Relaxed crystal structures

IrPt7Si4 (P-43m), relaxed in r2SCAN:
{"group": "P-43m", "cell": {"a": 5.677}, "sites": [["Ir", "1a", 0, 0, 0], ["Pt", "1b", 0.5, 0.5, 0.5], ["Pt", "3c", 0, 0.5, 0.5], ["Pt", "3d", 0.5, 0, 0], ["Si", "4e", 0.2454, 0.2454, 0.2454]]}

IrPt6AuSi4 (P-43m), relaxed in r2SCAN:
{"group": "P-43m", "cell": {"a": 5.713}, "sites": [["Ir", "1a", 0, 0, 0], ["Pt", "3c", 0, 0.5, 0.5], ["Pt", "3d", 0.5, 0, 0], ["Au", "1b", 0.5, 0.5, 0.5], ["Si", "4e", 0.2418, 0.2418, 0.2418]]}

IrPtSi (F-43m), relaxed in r2SCAN:
{"group": "F-43m", "cell": {"a": 5.637}, "sites": [["Si", "4a", 0, 0, 0], ["Ir", "4c", 0.25, 0.25, 0.25], ["Pt", "4d", 0.75, 0.75, 0.75]]}

IrPd3Pt4Si4 (P-43m), relaxed in OFR2:
{"group": "P-43m", "cell": {"a": 5.655}, "sites": [["Ir", "1a", 0, 0, 0], ["Pt", "1b", 0.5, 0.5, 0.5], ["Pt", "3c", 0, 0.5, 0.5], ["Pd", "3d", 0.5, 0, 0], ["Si", "4e", 0.2454, 0.2454, 0.2454]]}

OsIr3Pt4Si4 (P-43m), relaxed in OFR2:
{"group": "P-43m", "cell": {"a": 5.631}, "sites": [["Os", "1a", 0, 0, 0], ["Pt", "1b", 0.5, 0.5, 0.5], ["Ir", "3c", 0, 0.5, 0.5], ["Pt", "3d", 0.5, 0, 0], ["Si", "4e", 0.2492, 0.2492, 0.2492]]}

IrPt6CuSi4 (P-43m), relaxed in OFR2:
{"group": "P-43m", "cell": {"a": 5.65}, "sites": [["Ir", "1a", 0, 0, 0], ["Cu", "1b", 0.5, 0.5, 0.5], ["Pt", "3c", 0, 0.5, 0.5], ["Pt", "3d", 0.5, 0, 0], ["Si", "4e", 0.2466, 0.2466, 0.2466]]}

IrPt6ZnSi4 (P-43m), relaxed in OFR2:
{"group": "P-43m", "cell": {"a": 5.675}, "sites": [["Ir", "1a", 0, 0, 0], ["Zn", "1b", 0.5, 0.5, 0.5], ["Pt", "3c", 0, 0.5, 0.5], ["Pt", "3d", 0.5, 0, 0], ["Si", "4e", 0.2433, 0.2433, 0.2433]]}

IrPt6CuSi4 (P-43m), relaxed in r2SCAN:
{"group": "P-43m", "cell": {"a": 5.663}, "sites": [["Ir", "1a", 0, 0, 0], ["Cu", "1b", 0.5, 0.5, 0.5], ["Pt", "3c", 0, 0.5, 0.5], ["Pt", "3d", 0.5, 0, 0], ["Si", "4e", 0.2459, 0.2459, 0.2459]]}

IrPt6CuSi4 (P-42m), relaxed in r2SCAN:
{"group": "P-42m", "cell": {"a": 5.644, "c": 5.687}, "sites": [["Ir", "1a", 0, 0, 0], ["Pt", "1b", 0.5, 0.5, 0.5], ["Pt", "1c", 0, 0, 0.5], ["Cu", "1d", 0.5, 0.5, 0], ["Pt", "2e", 0.5, 0, 0], ["Pt", "2f", 0.5, 0, 0.5], ["Si", "4n", 0.2467, 0.2467, 0.2448]]}

IrPt14CuSi8 (P-42m), relaxed in OFR2:
{"group": "P-42m", "cell": {"a": 5.607, "c": 11.554}, "sites": [["Ir", "1a", 0, 0, 0], ["Cu", "1d", 0.5, 0.5, 0], ["Pt", "2e", 0.5, 0, 0], ["Pt", "1b", 0.5, 0.5, 0.5], ["Pt", "1c", 0, 0, 0.5], ["Pt", "2f", 0.5, 0, 0.5], ["Pt", "2g", 0, 0, 0.2508], ["Pt", "2h", 0.5, 0.5, 0.242], ["Pt", "4m", 0, 0.5, 0.2494], ["Si", "4n", 0.2454, 0.2454, 0.1211], ["Si", "4n", 0.2529, 0.2529, 0.6267]]}

Ir3Pt19Cu2Si12 (P-42m), relaxed in r2SCAN:
{"group": "P-42m", "cell": {"a": 5.661, "c": 17.04}, "sites": [["Ir", "1a", 0, 0, 0], ["Pt", "1d", 0.5, 0.5, 0], ["Pt", "2e", 0.5, 0, 0], ["Pt", "2g", 0, 0, 0.1663], ["Cu", "2h", 0.5, 0.5, 0.1665], ["Pt", "4m", 0, 0.5, 0.1662], ["Ir", "2g", 0, 0, 0.3332], ["Pt", "2h", 0.5, 0.5, 0.3299], ["Pt", "4m", 0, 0.5, 0.3329], ["Pt", "1b", 0.5, 0.5, 0.5], ["Pt", "1c", 0, 0, 0.5], ["Pt", "2f", 0.5, 0, 0.5], ["Si", "4n", 0.2461, 0.2461, 0.0816], ["Si", "4n", 0.2465, 0.2465, 0.4144], ["Si", "4n", 0.2447, 0.2447, 0.7494]]}
